Relaxed crystal structures

BaPtGe3 (I4mm), relaxed in PBE:
{"group": "I4mm", "cell": {"a": 4.617, "c": 10.388}, "sites": [["Ba", "2a", 0, 0, 0], ["Pt", "2a", 0, 0, 0.6489], ["Ge", "2a", 0, 0, 0.4022], ["Ge", "4b", 0, 0.5, 0.2552]]}

BaIrGe3 (I4mm), relaxed in PBE:
{"group": "I4mm", "cell": {"a": 4.591, "c": 10.323}, "sites": [["Ba", "2a", 0, 0, 0], ["Ir", "2a", 0, 0, 0.6515], ["Ge", "2a", 0, 0, 0.4122], ["Ge", "4b", 0, 0.5, 0.2529]]}

BaAuAl2Ge (I4mm), relaxed in PBE:
{"group": "I4mm", "cell": {"a": 4.487, "c": 11.333}, "sites": [["Ba", "2a", 0, 0, 0], ["Au", "2a", 0, 0, 0.6417], ["Ge", "2a", 0, 0, 0.3965], ["Al", "4b", 0, 0.5, 0.255]]}

Ba2AuAlGe2 (Imm2), relaxed in PBE:
{"group": "Imm2", "cell": {"a": 4.446, "b": 9.941, "c": 7.851}, "sites": [["Ba", "4d", 0, 0.2405, 0], ["Al", "2a", 0, 0, 0.3426], ["Ge", "2a", 0, 0, 0.6612], ["Au", "2b", 0, 0.5, 0.3331], ["Ge", "2b", 0, 0.5, 0.6735]]}

Ba2AuAlGe2 (Pmma), relaxed in PBE:
{"group": "Pmma", "cell": {"a": 9.965, "b": 4.442, "c": 7.84}, "sites": [["Ba", "2a", 0, 0, 0], ["Ba", "2d", 0, 0.5, 0.5], ["Al", "2e", 0.25, 0, 0.3387], ["Ge", "2e", 0.25, 0, 0.6627], ["Au", "2f", 0.25, 0.5, 0.8356], ["Ge", "2f", 0.25, 0.5, 0.1703]]}

Ba2IrAuGe2 (P21), relaxed in PBE:
{"group": "P2_1", "cell": {"a": 6.915, "b": 6.89, "c": 6.89, "beta": 91.25}, "sites": [["Ba", "2a", 0.1485, 0.138, 0.8852], ["Ba", "2a", 0.6268, 0.3664, 0.6116], ["Ir", "2a", 0.4123, 0.4096, 0.1605], ["Au", "2a", 0.9091, 0.0891, 0.338], ["Ge", "2a", 0.8273, 0.8421, 0.6019], ["Ge", "2a", 0.3582, 0.6599, 0.9207]]}

LiBa2IrGe2 (P21), relaxed in PBE:
{"group": "P2_1", "cell": {"a": 6.921, "b": 6.953, "c": 6.87, "beta": 91.32}, "sites": [["Ba", "2a", 0.1547, 0.138, 0.8774], ["Ba", "2a", 0.6206, 0.3766, 0.6093], ["Ir", "2a", 0.4078, 0.4144, 0.1608], ["Li", "2a", 0.904, 0.1036, 0.3438], ["Ge", "2a", 0.8276, 0.8463, 0.5955], ["Ge", "2a", 0.3637, 0.6684, 0.9255]]}

Ba4Ir3Ge5 (R3), relaxed in PBE:
{"group": "R3", "cell": {"a": 9.598, "c": 12.081}, "sites": [["Ba", "3a", 0, 0, 0.135], ["Ba", "9b", 0.0646, 0.6392, 0.2799], ["Ge", "3a", 0, 0, 0.4189], ["Ir", "9b", 0.8964, 0.2911, 0.1828], ["Ge", "3a", 0, 0, 0.8382], ["Ge", "9b", 0.6157, 0.7061, 0.034]]}

Ba2IrCuGe2 (P21), relaxed in PBE:
{"group": "P2_1", "cell": {"a": 6.757, "b": 6.813, "c": 6.754, "beta": 91.12}, "sites": [["Ba", "2a", 0.1492, 0.138, 0.8884], ["Ba", "2a", 0.6329, 0.3609, 0.6072], ["Ir", "2a", 0.4048, 0.4053, 0.1631], ["Cu", "2a", 0.9073, 0.0893, 0.3432], ["Ge", "2a", 0.8454, 0.8416, 0.5932], ["Ge", "2a", 0.3518, 0.6539, 0.9098]]}

BaCuGe (P63/mmc), relaxed in PBE:
{"group": "P6_3/mmc", "cell": {"a": 4.296, "c": 9.927}, "sites": [["Ba", "2a", 0, 0, 0], ["Cu", "2c", "1/3", "2/3", 0.25], ["Ge", "2d", "1/3", "2/3", 0.75]]}

Ba2RhCuGe2 (P21), relaxed in PBE:
{"group": "P2_1", "cell": {"a": 6.76, "b": 6.788, "c": 6.753, "beta": 91.35}, "sites": [["Ba", "2a", 0.1487, 0.138, 0.8891], ["Ba", "2a", 0.6331, 0.3589, 0.6085], ["Rh", "2a", 0.4056, 0.4028, 0.1611], ["Cu", "2a", 0.9081, 0.0879, 0.3454], ["Ge", "2a", 0.8437, 0.8398, 0.5946], ["Ge", "2a", 0.3492, 0.6522, 0.9089]]}

BaPdGe3 (I4mm), relaxed in PBE:
{"group": "I4mm", "cell": {"a": 4.603, "c": 10.506}, "sites": [["Ba", "2a", 0, 0, 0], ["Pd", "2a", 0, 0, 0.6465], ["Ge", "2a", 0, 0, 0.3982], ["Ge", "4b", 0, 0.5, 0.2537]]}
